Relaxed structures from a DFT study of vanadium (V, which isn't a vacancy) on Hf's site in HfO2 (P21/c)

They can include metastable forms and reference structures, such as a clean host or a free molecule. Learned potentials proposed many of the starting structures, and made any amorphous part.

A periodic cell (Hf47O96V, charge +2, net moment 1 μB), relaxed in HSE06:
144
Lattice="-4.2489 10.3633 -5.2169 4.2489 10.3633 5.2169 11.0918 -5.1816 -5.2374" pbc="T T T"
Hf 7.738 5.396 -8.919
O 6.167 6.513 -7.951
O 6.651 3.843 -7.727
O 6.653 9.028 -7.73
O 8.494 0.886 -7.078
O 3.349 6.048 -7.035
O 8.478 6.046 -7.029
O 8.46 11.217 -7.032
Hf 5.086 4.964 -6.759
Hf 5.082 10.148 -6.75
Hf 7.319 2.377 -6.332
Hf 7.29 7.548 -6.314
Hf 2.189 7.555 -6.321
O 9.026 -1.72 -6.04
O 3.908 3.467 -6.024
O 9.035 3.463 -6.038
O -1.356 8.618 -6.019
O 9.012 8.624 -6.033
O 3.885 8.653 -6.025
O 10.84 1.248 -5.352
O 5.746 1.261 -5.36
O 10.855 -3.929 -5.348
O 5.721 6.44 -5.342
O 10.868 6.441 -5.341
O 0.561 6.457 -5.346
O 0.636 11.636 -5.343
O 5.724 11.632 -5.334
O 6.226 3.929 -5.124
O 1.012 9.115 -5.138
O 6.204 9.105 -5.113
O 8.053 1.715 -4.444
O 2.892 6.916 -4.423
O 8.047 6.887 -4.433
O 8.079 12.049 -4.446
O -2.18 12.1 -4.401
O 2.928 12.102 -4.42
Hf 4.682 2.817 -4.159
Hf 9.793 13.171 -4.17
Hf 9.773 -2.381 -4.147
Hf 9.767 2.81 -4.146
Hf -0.433 7.997 -4.074
Hf 4.64 7.989 -4.14
Hf 9.759 7.968 -4.138
Hf -0.463 13.164 -4.135
Hf 4.643 13.179 -4.134
Hf 6.892 0.206 -3.726
Hf 11.963 0.215 -3.709
Hf 1.76 5.392 -3.699
Hf 6.874 5.399 -3.709
Hf 12.013 5.389 -3.695
Hf 1.759 10.595 -3.698
Hf 6.879 10.577 -3.711
Hf 11.982 10.567 -3.733
Hf 6.886 15.763 -3.713
O 8.595 -0.875 -3.424
O 3.469 4.304 -3.433
O 8.586 4.298 -3.408
O -1.618 9.503 -3.418
O 3.463 9.503 -3.421
O 8.582 9.467 -3.414
O 8.587 14.657 -3.424
O 3.437 14.709 -3.344
O 10.43 11.68 -2.785
O 5.287 1.307 -2.734
O 10.411 1.334 -2.735
O 0.185 6.519 -2.724
O 5.301 6.51 -2.742
O 10.447 6.506 -2.734
O 0.194 11.703 -2.723
O 5.314 11.707 -2.737
O 5.273 16.869 -2.721
O 5.788 -1.341 -2.512
O 0.657 3.808 -2.508
O 5.781 3.831 -2.518
O 10.912 3.847 -2.506
O 0.68 9.032 -2.5
O 5.768 9.032 -2.488
O 10.913 9.028 -2.518
O 0.684 14.221 -2.487
O 5.759 14.222 -2.487
O 2.494 0.817 -1.794
O 7.613 0.879 -1.827
O 2.486 6.038 -1.814
O 12.76 6.027 -1.803
O 7.624 6.07 -1.826
O 7.624 11.237 -1.826
O 2.512 11.267 -1.822
O 2.242 16.642 -1.774
Hf 4.26 -0.168 -1.563
Hf 4.207 4.959 -1.556
Hf -0.903 4.957 -1.524
Hf 9.341 4.968 -1.537
Hf 9.342 10.141 -1.545
Hf -0.896 10.163 -1.509
Hf 4.218 10.166 -1.534
Hf -0.92 15.312 -1.476
Hf 4.264 15.315 -1.504
Hf 1.324 2.362 -1.078
Hf 6.457 2.379 -1.102
Hf 11.548 2.365 -1.091
Hf 11.569 7.547 -1.103
Hf 1.307 7.552 -1.09
Hf 6.447 7.557 -1.103
Hf 1.322 12.748 -1.085
Hf 6.457 12.736 -1.117
V 1.523 17.958 -0.942
O 3.052 3.439 -0.818
O 8.137 3.5 -0.778
O 13.254 3.467 -0.801
O 3.034 8.652 -0.824
O 8.142 8.664 -0.79
O 3.009 13.903 -0.776
O 4.877 6.439 -0.156
O -0.12 16.866 -0.234
O 9.991 6.439 -0.124
O 4.886 11.652 -0.137
O 0.252 3.918 0.113
O 5.354 3.932 0.092
O 10.458 3.922 0.116
O 0.256 9.109 0.122
O 10.47 9.101 0.092
O 0.214 14.296 0.126
O 5.355 14.303 0.09
O 0.267 19.483 0.143
O 5.336 9.128 0.166
O 2.04 6.912 0.782
O 7.181 6.873 0.795
O 12.299 6.902 0.79
O 2.085 12.083 0.804
O 7.204 12.072 0.782
O 2.037 17.345 0.775
Hf 3.743 7.991 1.026
Hf 8.904 7.976 1.067
Hf 3.79 13.157 1.084
Hf 5.994 5.36 1.439
Hf 6.072 10.617 1.483
O 2.646 4.352 1.797
O 2.695 9.508 1.823
O 7.712 9.456 1.838
O 2.622 14.697 1.787
O 4.195 6.312 2.268
O 4.48 11.605 2.484
O 4.896 8.547 2.929
Hf 3.375 10.094 3.735

A periodic cell (Hf47O96V, charge -2, net moment 3 μB), relaxed in HSE06:
144
Lattice="-4.2489 10.3633 -5.2169 4.2489 10.3633 5.2169 11.0918 -5.1816 -5.2374" pbc="T T T"
V 7.797 5.311 -8.754
O 6.092 6.544 -7.905
O 6.615 3.79 -7.706
O 6.675 9.042 -7.734
O 8.486 0.88 -7.053
O 3.347 6.035 -7.025
O 8.483 11.249 -7.042
O 8.51 6.076 -6.95
Hf 5.118 4.983 -6.782
Hf 5.09 10.136 -6.763
Hf 7.299 2.37 -6.328
Hf 2.193 7.547 -6.308
Hf 7.303 7.536 -6.345
O 8.978 -1.674 -6.025
O 9.017 3.45 -6.028
O 3.914 3.467 -6.029
O -1.184 8.624 -6.041
O 3.912 8.633 -6.03
O 9.02 8.66 -6.033
O 10.713 -3.802 -5.49
O 10.85 1.266 -5.351
O 5.739 1.257 -5.348
O 0.642 6.416 -5.341
O 5.736 6.436 -5.32
O 10.865 6.448 -5.343
O 0.625 11.61 -5.338
O 5.737 11.625 -5.348
O 10.849 11.616 -5.349
O 6.225 3.93 -5.109
O 1.119 9.103 -5.115
O 6.214 9.118 -5.121
O 8.048 1.714 -4.42
O 2.934 6.904 -4.411
O 8.028 6.928 -4.402
O -2.207 12.102 -4.421
O 2.935 12.082 -4.424
O 8.057 12.09 -4.433
Hf 9.763 2.808 -4.153
Hf 9.76 7.986 -4.155
Hf 9.801 13.217 -4.159
Hf 9.807 -2.43 -4.149
Hf 4.659 2.813 -4.15
Hf -0.458 7.996 -4.127
Hf 4.66 7.988 -4.144
Hf -0.532 13.134 -4.143
Hf 4.647 13.169 -4.146
Hf 6.889 0.203 -3.701
Hf 11.982 0.219 -3.715
Hf 1.757 5.39 -3.692
Hf 6.87 5.405 -3.706
Hf 11.984 5.401 -3.716
Hf 1.752 10.572 -3.695
Hf 6.884 10.59 -3.721
Hf 11.988 10.584 -3.719
Hf 6.872 15.764 -3.703
O 8.596 -0.885 -3.417
O 3.48 4.31 -3.416
O 8.587 4.316 -3.428
O -1.544 9.462 -3.393
O 3.491 9.504 -3.427
O 8.592 9.498 -3.428
O 3.469 14.674 -3.425
O 8.571 14.674 -3.425
O 5.314 1.334 -2.734
O 10.416 1.335 -2.74
O 0.197 6.514 -2.72
O 5.303 6.519 -2.721
O 10.4 6.512 -2.743
O 0.206 11.698 -2.719
O 5.315 11.7 -2.743
O 10.418 11.675 -2.749
O 5.294 16.88 -2.735
O 5.789 -1.342 -2.505
O 0.666 3.838 -2.494
O 5.786 3.847 -2.503
O 10.891 3.847 -2.515
O 0.747 9.024 -2.489
O 5.794 9.027 -2.51
O 10.894 9.021 -2.515
O 0.668 14.216 -2.486
O 5.774 14.21 -2.506
O 2.513 0.863 -1.829
O 7.615 0.862 -1.809
O 7.607 6.042 -1.807
O 2.504 6.05 -1.805
O 12.703 6.055 -1.837
O 2.519 11.246 -1.816
O 7.616 11.233 -1.82
O 2.492 16.412 -1.81
Hf 4.218 -0.222 -1.529
Hf -0.894 4.954 -1.515
Hf 4.218 4.954 -1.518
Hf 9.333 4.968 -1.539
Hf -0.918 10.141 -1.548
Hf 9.337 10.149 -1.544
Hf 4.228 10.151 -1.54
Hf -0.893 15.333 -1.52
Hf 4.206 15.334 -1.531
Hf 6.431 2.373 -1.089
Hf 11.56 2.381 -1.096
Hf 1.33 7.561 -1.088
Hf 6.435 7.553 -1.092
Hf 11.559 7.561 -1.097
Hf 1.323 12.738 -1.089
Hf 6.454 12.749 -1.1
Hf 1.309 17.957 -1.075
Hf 1.314 2.326 -1.043
O 3.04 3.464 -0.812
O 8.155 3.456 -0.821
O 13.232 3.5 -0.814
O 3.058 8.646 -0.809
O 8.155 8.638 -0.822
O 3.047 13.825 -0.804
O 4.868 6.435 -0.113
O 9.976 6.44 -0.13
O 4.887 11.621 -0.139
O 0.237 3.95 0.114
O 5.352 3.919 0.106
O 10.454 3.932 0.101
O 0.237 9.107 0.113
O 5.362 9.107 0.095
O 10.454 9.112 0.101
O 0.246 14.289 0.116
O 5.359 14.279 0.112
O 0.21 19.462 0.051
O 2.07 6.913 0.804
O 7.175 6.9 0.796
O 12.276 6.911 0.793
O 2.082 12.077 0.796
O 7.195 12.084 0.784
O 2.072 17.261 0.794
Hf 3.786 8 1.086
Hf 8.898 7.984 1.071
Hf 3.797 13.167 1.087
Hf 5.989 5.39 1.526
Hf 6.015 10.581 1.504
O 2.619 4.337 1.804
O 2.607 9.493 1.805
O 7.736 9.493 1.788
O 2.61 14.664 1.807
O 4.436 6.531 2.497
O 4.459 11.678 2.45
O 4.934 9.038 2.691
Hf 3.369 10.17 3.713

A periodic cell (Hf47O96V, charge +1), relaxed in HSE06:
144
Lattice="-4.2489 10.3633 -5.2169 4.2489 10.3633 5.2169 11.0918 -5.1816 -5.2374" pbc="T T T"
Hf 7.734 5.399 -8.919
O 6.169 6.514 -7.954
O 6.644 3.843 -7.711
O 6.634 9.03 -7.724
O 8.499 0.903 -7.09
O 8.487 11.247 -7.058
O 3.355 6.056 -7.039
O 8.488 6.06 -7.034
Hf 5.085 4.966 -6.751
Hf 5.077 10.152 -6.748
Hf 7.317 2.376 -6.329
Hf 2.186 7.554 -6.32
Hf 7.315 7.567 -6.316
O 9.012 -1.708 -6.039
O 3.897 3.466 -6.02
O 9.025 3.471 -6.025
O -1.367 8.618 -6.008
O 3.878 8.661 -6.019
O 9.02 8.66 -6.029
O 10.839 1.25 -5.354
O 5.744 1.26 -5.363
O 10.846 -3.914 -5.349
O 5.734 6.446 -5.35
O 10.872 6.446 -5.347
O 0.576 6.452 -5.345
O 0.635 11.626 -5.348
O 5.724 11.633 -5.333
O 6.215 3.926 -5.118
O 1.009 9.108 -5.135
O 6.201 9.11 -5.109
O 8.083 12.04 -4.455
O 8.054 1.706 -4.446
O 2.904 6.906 -4.429
O 8.059 6.889 -4.439
O -2.172 12.056 -4.434
O 2.925 12.095 -4.418
Hf 4.662 2.806 -4.158
Hf 9.767 7.991 -4.16
Hf 9.791 13.181 -4.165
Hf 9.766 -2.381 -4.148
Hf 9.77 2.803 -4.144
Hf -0.449 7.993 -4.082
Hf 4.642 7.989 -4.142
Hf -0.483 13.16 -4.135
Hf 4.627 13.191 -4.123
Hf 11.99 10.587 -3.75
Hf 6.882 0.205 -3.723
Hf 11.974 0.2 -3.709
Hf 1.754 5.393 -3.702
Hf 6.877 5.401 -3.717
Hf 12.029 5.381 -3.69
Hf 1.754 10.587 -3.697
Hf 6.872 10.584 -3.708
Hf 6.883 15.762 -3.713
O 8.581 -0.88 -3.419
O 3.46 4.295 -3.434
O 8.582 4.289 -3.407
O -1.631 9.488 -3.399
O 3.455 9.488 -3.41
O 8.57 9.462 -3.406
O 8.581 14.655 -3.414
O 3.427 14.707 -3.336
O 5.306 6.507 -2.758
O 10.429 11.679 -2.792
O 5.282 1.304 -2.735
O 10.411 1.328 -2.732
O 0.184 6.518 -2.729
O 10.448 6.505 -2.743
O 0.189 11.688 -2.728
O 5.308 11.708 -2.731
O 5.281 16.87 -2.726
O 5.785 -1.341 -2.509
O 0.654 3.821 -2.508
O 5.777 3.828 -2.519
O 10.908 3.842 -2.504
O 0.679 9.029 -2.494
O 5.763 9.033 -2.484
O 10.913 9.03 -2.53
O 0.687 14.191 -2.51
O 5.761 14.222 -2.485
O 2.501 0.835 -1.802
O 7.611 0.886 -1.83
O 2.488 6.04 -1.825
O 12.763 6.034 -1.812
O 7.627 6.071 -1.835
O 7.628 11.243 -1.831
O 2.506 11.255 -1.818
O 2.358 16.647 -1.749
Hf 4.243 -0.18 -1.558
Hf 4.206 4.954 -1.56
Hf 9.341 10.137 -1.551
Hf -0.871 15.362 -1.558
Hf -0.904 4.962 -1.525
Hf 9.338 4.968 -1.54
Hf 4.203 10.138 -1.512
Hf -0.893 10.158 -1.508
Hf 4.251 15.316 -1.512
Hf 1.317 2.362 -1.084
Hf 6.446 2.379 -1.098
Hf 11.55 2.363 -1.092
Hf 11.566 7.544 -1.115
Hf 1.324 7.552 -1.079
Hf 6.446 7.556 -1.107
Hf 1.319 12.743 -1.091
Hf 6.445 12.724 -1.106
V 1.509 17.932 -1.016
O 3.036 3.449 -0.816
O 8.129 3.502 -0.774
O 13.248 3.475 -0.794
O 3.042 8.631 -0.797
O 8.142 8.666 -0.791
O 3.008 13.894 -0.777
O 4.885 6.44 -0.189
O -0.086 16.906 -0.241
O 9.989 6.439 -0.131
O 4.874 11.63 -0.127
O 0.238 3.915 0.108
O 5.332 3.931 0.087
O 10.453 3.922 0.118
O 0.254 9.106 0.127
O 10.467 9.101 0.089
O 0.227 14.325 0.1
O 5.349 14.294 0.093
O 5.338 9.099 0.174
O 0.234 19.506 0.166
O 2.05 6.884 0.783
O 7.178 6.876 0.791
O 12.297 6.896 0.782
O 2.086 12.076 0.801
O 7.191 12.05 0.784
O 2.044 17.339 0.751
Hf 3.782 7.916 1.099
Hf 8.896 7.974 1.064
Hf 3.787 13.159 1.086
Hf 5.94 5.386 1.444
Hf 6.039 10.581 1.508
O 2.565 4.25 1.819
O 2.694 9.47 1.841
O 7.715 9.455 1.836
O 2.617 14.695 1.787
O 4.328 6.328 2.304
O 4.469 11.631 2.491
O 4.973 8.738 2.93
Hf 3.391 10.092 3.742

A periodic cell (Hf47O96V, net moment 1 μB), relaxed in HSE06:
144
Lattice="-4.2489 10.3633 -5.2169 4.2489 10.3633 5.2169 11.0918 -5.1816 -5.2374" pbc="T T T"
Hf 7.733 5.39 -8.938
O 6.171 6.512 -7.956
O 6.652 3.843 -7.724
O 6.647 9.028 -7.728
O 8.503 0.91 -7.088
O 3.366 6.054 -7.038
O 8.485 6.053 -7.044
O 8.484 11.24 -7.044
Hf 5.085 4.959 -6.755
Hf 5.083 10.15 -6.752
Hf 7.306 2.374 -6.321
Hf 2.191 7.552 -6.318
Hf 7.315 7.559 -6.321
O 9.016 -1.702 -6.032
O 3.897 3.464 -6.022
O 9.016 3.471 -6.024
O -1.333 8.619 -6.04
O 3.892 8.656 -6.021
O 9.025 8.654 -6.036
O 5.739 1.256 -5.35
O 10.854 1.258 -5.352
O 10.939 11.67 -5.398
O 10.854 -3.924 -5.349
O 0.614 6.443 -5.343
O 5.736 6.44 -5.345
O 10.857 6.44 -5.349
O 0.622 11.614 -5.34
O 5.731 11.627 -5.335
O 6.212 3.921 -5.115
O 1.036 9.099 -5.126
O 6.212 9.109 -5.116
O 8.055 1.7 -4.444
O 2.925 6.903 -4.427
O 8.052 6.891 -4.435
O -2.176 12.076 -4.419
O 2.924 12.085 -4.417
O 8.073 12.059 -4.445
Hf 9.764 7.986 -4.154
Hf 9.797 13.173 -4.174
Hf 9.768 -2.377 -4.147
Hf 4.641 2.798 -4.143
Hf 9.766 2.804 -4.145
Hf -0.477 7.984 -4.137
Hf 4.649 7.989 -4.143
Hf -0.469 13.171 -4.132
Hf 4.632 13.183 -4.127
Hf 6.869 0.209 -3.706
Hf 11.991 0.217 -3.711
Hf 1.755 5.4 -3.698
Hf 6.869 5.395 -3.709
Hf 12.008 5.392 -3.694
Hf 1.746 10.577 -3.698
Hf 6.874 10.585 -3.708
Hf 11.984 10.58 -3.737
Hf 6.879 15.755 -3.706
O 8.581 -0.881 -3.414
O 3.467 4.305 -3.417
O 8.578 4.294 -3.412
O -1.641 9.477 -3.407
O 3.459 9.486 -3.417
O 8.581 9.477 -3.417
O 3.448 14.694 -3.374
O 8.589 14.659 -3.42
O 10.425 11.686 -2.761
O 5.291 1.316 -2.727
O 10.418 1.331 -2.735
O 0.185 6.523 -2.734
O 5.303 6.512 -2.735
O 10.428 6.51 -2.738
O 0.187 11.696 -2.725
O 5.305 11.702 -2.73
O 5.295 16.874 -2.728
O 5.78 -1.341 -2.501
O 0.665 3.846 -2.498
O 5.777 3.837 -2.505
O 10.897 3.845 -2.504
O 0.673 9.032 -2.496
O 5.775 9.028 -2.504
O 10.907 9.028 -2.519
O 0.677 14.209 -2.496
O 5.767 14.217 -2.489
O 2.503 0.873 -1.808
O 7.617 0.884 -1.823
O 12.754 6.048 -1.822
O 2.496 6.053 -1.814
O 7.617 6.058 -1.826
O 2.5 11.244 -1.819
O 7.62 11.237 -1.823
O 2.431 16.498 -1.765
Hf 4.192 -0.223 -1.538
Hf -0.896 4.971 -1.527
Hf 4.213 4.963 -1.533
Hf 9.33 4.964 -1.534
Hf -0.895 10.148 -1.516
Hf 4.211 10.143 -1.526
Hf 9.336 10.14 -1.543
Hf 4.218 15.33 -1.512
Hf -0.872 15.362 -1.528
Hf 1.32 2.374 -1.084
Hf 6.432 2.371 -1.091
Hf 11.554 2.371 -1.093
Hf 11.568 7.542 -1.108
Hf 1.335 7.564 -1.077
Hf 6.44 7.556 -1.096
Hf 1.32 12.738 -1.089
Hf 6.438 12.728 -1.09
V 1.45 17.847 -1.033
O 3.039 3.462 -0.805
O 8.138 3.48 -0.788
O 13.258 3.47 -0.81
O 3.045 8.648 -0.793
O 8.153 8.646 -0.809
O 3.024 13.853 -0.792
O 4.874 6.439 -0.127
O 9.991 6.435 -0.127
O 4.863 11.618 -0.118
O 0.241 3.925 0.115
O 5.344 3.931 0.109
O 10.457 3.92 0.114
O 0.242 9.106 0.123
O 5.355 9.101 0.114
O 10.466 9.104 0.098
O 0.232 14.302 0.111
O 5.344 14.293 0.106
O 0.25 19.474 0.126
O 2.072 17.259 0.71
O 2.074 6.901 0.805
O 7.185 6.891 0.793
O 12.299 6.897 0.785
O 2.073 12.081 0.798
O 7.175 12.068 0.794
Hf 3.81 7.976 1.118
Hf 8.902 7.981 1.07
Hf 3.786 13.163 1.088
Hf 5.975 5.412 1.51
Hf 5.998 10.552 1.532
O 2.613 4.31 1.808
O 2.637 9.482 1.821
O 7.729 9.486 1.803
O 2.612 14.679 1.8
O 4.434 6.487 2.479
O 4.448 11.684 2.496
O 4.965 8.967 2.759
Hf 3.407 10.097 3.71

A periodic cell (Hf47O96V, charge -1, net moment 2 μB), relaxed in HSE06:
144
Lattice="-4.2489 10.3633 -5.2169 4.2489 10.3633 5.2169 11.0918 -5.1816 -5.2374" pbc="T T T"
Hf 7.737 5.39 -8.944
O 6.175 6.513 -7.961
O 6.658 3.844 -7.731
O 6.649 9.026 -7.73
O 8.492 0.89 -7.066
O 3.376 6.056 -7.039
O 8.484 6.053 -7.046
O 8.474 11.231 -7.038
Hf 5.088 4.961 -6.761
Hf 5.085 10.148 -6.755
Hf 7.305 2.371 -6.321
Hf 2.191 7.553 -6.315
Hf 7.321 7.56 -6.322
O 9.02 -1.71 -6.036
O 3.904 3.466 -6.028
O 9.018 3.466 -6.032
O -1.234 8.634 -6.034
O 3.907 8.647 -6.028
O 9.03 8.653 -6.037
O 10.855 -3.923 -5.355
O 10.852 1.259 -5.355
O 10.853 6.438 -5.351
O 5.738 1.256 -5.344
O 0.637 6.437 -5.34
O 5.745 6.438 -5.347
O 0.62 11.611 -5.336
O 5.734 11.62 -5.341
O 10.846 11.635 -5.342
O 6.216 3.922 -5.117
O 1.097 9.098 -5.114
O 6.221 9.109 -5.118
O 8.053 1.708 -4.438
O 2.944 6.895 -4.428
O 8.053 6.899 -4.432
O -2.176 12.081 -4.419
O 2.93 12.079 -4.421
O 8.05 12.082 -4.432
Hf 9.767 -2.376 -4.152
Hf 9.767 2.804 -4.15
Hf -0.496 7.978 -4.173
Hf 9.771 7.993 -4.154
Hf 9.795 13.162 -4.174
Hf 4.642 2.802 -4.14
Hf 4.656 7.989 -4.146
Hf -0.459 13.179 -4.131
Hf 4.643 13.176 -4.134
Hf 6.866 0.215 -3.701
Hf 11.995 0.217 -3.712
Hf 1.757 5.399 -3.701
Hf 6.872 5.396 -3.71
Hf 11.998 5.395 -3.704
Hf 1.749 10.57 -3.701
Hf 6.874 10.586 -3.706
Hf 11.99 10.598 -3.744
Hf 6.877 15.752 -3.703
O 8.586 -0.876 -3.421
O 3.476 4.309 -3.411
O 8.585 4.302 -3.424
O -1.641 9.484 -3.408
O 3.473 9.486 -3.42
O 8.588 9.491 -3.426
O 3.466 14.676 -3.414
O 8.595 14.669 -3.425
O 5.307 1.338 -2.731
O 10.417 1.332 -2.74
O 0.192 6.515 -2.734
O 5.308 6.516 -2.733
O 10.422 6.511 -2.741
O 0.19 11.696 -2.726
O 5.303 11.699 -2.731
O 10.423 11.695 -2.737
O 5.315 16.881 -2.736
O 5.787 -1.336 -2.503
O 0.673 3.848 -2.495
O 10.894 3.844 -2.51
O 5.785 3.85 -2.502
O 0.672 9.03 -2.498
O 5.785 9.029 -2.509
O 10.899 9.024 -2.515
O 0.673 14.206 -2.494
O 5.78 14.215 -2.504
O 2.502 0.878 -1.814
O 7.618 0.876 -1.818
O 2.505 6.057 -1.812
O 7.619 6.054 -1.828
O 12.744 6.051 -1.828
O 2.5 11.231 -1.815
O 7.615 11.238 -1.819
O 2.495 16.44 -1.813
Hf 4.19 -0.245 -1.523
Hf -0.894 4.971 -1.532
Hf 4.223 4.967 -1.521
Hf 9.331 4.963 -1.537
Hf -0.892 10.143 -1.525
Hf 4.216 10.141 -1.528
Hf 9.337 10.146 -1.542
Hf -0.864 15.368 -1.518
Hf 4.175 15.357 -1.532
Hf 1.326 2.374 -1.088
Hf 6.429 2.373 -1.089
Hf 11.555 2.373 -1.097
Hf 11.564 7.547 -1.109
Hf 1.333 7.562 -1.087
Hf 6.442 7.556 -1.096
Hf 1.325 12.736 -1.09
Hf 6.431 12.743 -1.091
V 1.335 17.922 -1.031
O 3.042 3.467 -0.804
O 8.151 3.464 -0.809
O 13.258 3.468 -0.818
O 3.046 8.646 -0.799
O 8.161 8.644 -0.82
O 3.044 13.816 -0.806
O 4.876 6.446 -0.116
O 9.992 6.435 -0.131
O 4.869 11.612 -0.119
O 0.24 3.927 0.114
O 5.35 3.929 0.113
O 10.461 3.923 0.102
O 0.239 9.106 0.116
O 5.361 9.101 0.099
O 10.469 9.107 0.099
O 0.248 14.291 0.111
O 5.349 14.287 0.114
O 0.245 19.474 0.107
O 2.071 17.243 0.747
O 2.069 6.904 0.804
O 7.197 6.9 0.776
O 12.299 6.899 0.784
O 2.072 12.077 0.797
O 7.176 12.083 0.794
Hf 3.809 7.98 1.112
Hf 8.904 7.987 1.073
Hf 3.789 13.168 1.083
Hf 5.999 10.557 1.527
Hf 6.005 5.435 1.557
O 2.612 4.312 1.807
O 2.609 9.478 1.811
O 7.738 9.501 1.787
O 2.612 14.67 1.802
O 4.42 6.506 2.502
O 4.442 11.697 2.492
O 4.932 9.017 2.71
Hf 3.393 10.109 3.694

A periodic cell (Hf47O96V, charge -1, net moment 2 μB), relaxed in HSE06:
144
Lattice="-4.2489 10.3633 -5.2169 4.2489 10.3633 5.2169 11.0918 -5.1816 -5.2374" pbc="T T T"
V 7.745 5.396 -8.873
O 6.163 6.501 -7.947
O 6.653 3.843 -7.736
O 6.656 9.027 -7.732
O 8.48 6.074 -7.095
O 8.483 0.873 -7.045
O 3.366 6.056 -7.036
O 8.481 11.239 -7.044
Hf 5.111 4.975 -6.779
Hf 5.086 10.143 -6.759
Hf 7.303 2.382 -6.332
Hf 7.307 7.538 -6.349
Hf 2.187 7.552 -6.306
O 9.021 -1.721 -6.035
O 3.912 3.467 -6.032
O 9.017 3.47 -6.033
O -1.194 8.634 -6.035
O 3.904 8.647 -6.026
O 9.022 8.646 -6.041
O 10.849 1.258 -5.351
O 10.85 6.439 -5.359
O 10.829 -3.915 -5.34
O 5.741 1.259 -5.35
O 0.625 6.434 -5.334
O 5.739 6.442 -5.342
O 0.63 11.617 -5.342
O 5.74 11.625 -5.345
O 10.851 11.62 -5.35
O 6.223 3.929 -5.12
O 1.104 9.108 -5.108
O 6.218 9.112 -5.12
O 8.058 6.882 -4.454
O 8.051 1.718 -4.435
O 2.936 6.899 -4.42
O -2.188 12.059 -4.418
O 2.939 12.079 -4.428
O 8.062 12.085 -4.432
Hf 9.766 2.81 -4.151
Hf 9.765 7.982 -4.158
Hf 9.794 -2.414 -4.143
Hf 4.653 2.811 -4.149
Hf -0.491 8.016 -4.128
Hf 4.656 7.99 -4.146
Hf -0.509 13.142 -4.137
Hf 4.65 13.173 -4.142
Hf 9.803 13.208 -4.148
Hf 6.885 0.213 -3.708
Hf 11.983 0.217 -3.716
Hf 1.75 5.4 -3.694
Hf 6.871 5.4 -3.71
Hf 11.991 5.392 -3.713
Hf 1.758 10.58 -3.702
Hf 6.883 10.588 -3.716
Hf 11.985 10.58 -3.714
Hf 6.872 15.764 -3.701
O 8.595 -0.881 -3.423
O 3.472 4.309 -3.414
O 8.585 4.305 -3.42
O -1.667 9.501 -3.422
O 3.476 9.49 -3.417
O 8.588 9.483 -3.425
O 3.467 14.67 -3.415
O 8.575 14.668 -3.423
O 5.311 1.335 -2.736
O 10.42 1.335 -2.739
O 0.188 6.525 -2.723
O 5.306 6.516 -2.731
O 10.419 6.513 -2.743
O 0.203 11.698 -2.728
O 5.311 11.699 -2.735
O 10.421 11.696 -2.742
O 5.299 16.88 -2.73
O 5.787 -1.337 -2.505
O 0.668 3.843 -2.492
O 5.784 3.849 -2.506
O 10.897 3.847 -2.509
O 0.664 9.037 -2.502
O 5.787 9.028 -2.507
O 10.899 9.026 -2.512
O 0.666 14.211 -2.491
O 5.777 14.213 -2.502
O 2.514 0.871 -1.828
O 7.62 0.875 -1.82
O 2.498 6.056 -1.808
O 7.621 6.062 -1.827
O 12.728 6.05 -1.821
O 2.511 11.241 -1.816
O 7.617 11.234 -1.821
O 2.492 16.416 -1.811
Hf -0.929 10.157 -1.562
Hf 4.221 -0.217 -1.532
Hf -0.892 4.957 -1.519
Hf 4.211 4.958 -1.524
Hf 9.335 4.967 -1.538
Hf 4.223 10.149 -1.534
Hf 9.336 10.148 -1.54
Hf -0.894 15.331 -1.522
Hf 4.207 15.334 -1.525
Hf 6.435 2.378 -1.093
Hf 11.564 2.377 -1.092
Hf 1.317 7.565 -1.089
Hf 6.437 7.555 -1.094
Hf 11.562 7.555 -1.1
Hf 1.324 12.736 -1.089
Hf 6.448 12.745 -1.096
Hf 1.316 17.942 -1.078
Hf 1.323 2.337 -1.048
O 3.033 3.459 -0.802
O 8.152 3.47 -0.81
O 13.268 3.476 -0.814
O 8.154 8.646 -0.813
O 3.04 8.65 -0.808
O 3.041 13.827 -0.799
O 4.869 6.437 -0.12
O 9.984 6.44 -0.128
O 4.877 11.621 -0.12
O 0.239 3.93 0.118
O 5.346 3.92 0.106
O 10.463 3.928 0.103
O 0.239 9.105 0.114
O 5.353 9.106 0.103
O 10.464 9.109 0.1
O 0.24 14.287 0.117
O 5.353 14.286 0.112
O 0.25 19.482 0.105
O 2.066 6.905 0.797
O 7.182 6.894 0.79
O 12.29 6.904 0.79
O 2.072 12.078 0.8
O 7.189 12.082 0.786
O 2.069 17.258 0.798
Hf 3.781 7.995 1.084
Hf 8.899 7.987 1.073
Hf 3.791 13.169 1.091
Hf 5.995 5.391 1.521
Hf 6.009 10.581 1.516
O 2.611 4.32 1.806
O 2.612 9.489 1.813
O 7.726 9.49 1.793
O 2.608 14.668 1.808
O 4.435 6.524 2.493
O 4.443 11.69 2.497
O 4.927 9.034 2.711
Hf 3.375 10.155 3.724
